Relaxed crystal structures

Na2AgCl3 (I4/mmm), relaxed in r2SCAN+rVV10:
{"group": "I4/mmm", "cell": {"a": 3.916, "c": 16.624}, "sites": [["Ag", "2a", 0, 0, 0], ["Cl", "2b", 0, 0, 0.5], ["Cl", "4e", 0, 0, 0.1666], ["Na", "4e", 0, 0, 0.3349]]}

AgSc2S3Cl (P3m1), relaxed in r2SCAN+rVV10:
{"group": "P3m1", "cell": {"a": 3.714, "c": 11.974}, "sites": [["Ag", "1a", 0, 0, 0], ["Sc", "1a", 0, 0, 0.262], ["Sc", "1a", 0, 0, 0.7275], ["S", "1b", "1/3", "2/3", 0.1271], ["S", "1c", "2/3", "1/3", 0.3691], ["Cl", "1b", "1/3", "2/3", 0.604], ["S", "1c", "2/3", "1/3", 0.8385]]}

Na5Ag2Cl7 (I4/mmm), relaxed in r2SCAN+rVV10:
{"group": "I4/mmm", "cell": {"a": 3.921, "c": 38.822}, "sites": [["Na", "2a", 0, 0, 0], ["Na", "4e", 0, 0, 0.144], ["Ag", "4e", 0, 0, 0.2856], ["Na", "4e", 0, 0, 0.4283], ["Cl", "4e", 0, 0, 0.0719], ["Cl", "4e", 0, 0, 0.215], ["Cl", "4e", 0, 0, 0.3565], ["Cl", "2b", 0, 0, 0.5]]}

Na5Ag2Cl7 (R-3m), relaxed in r2SCAN+rVV10:
{"group": "R-3m", "cell": {"a": 3.933, "c": 66.912}, "sites": [["Na", "3a", 0, 0, 0], ["Ag", "6c", 0, 0, 0.1434], ["Na", "6c", 0, 0, 0.2852], ["Na", "6c", 0, 0, 0.4294], ["Cl", "6c", 0, 0, 0.0721], ["Cl", "6c", 0, 0, 0.2135], ["Cl", "6c", 0, 0, 0.3574], ["Cl", "3b", 0, 0, 0.5]]}
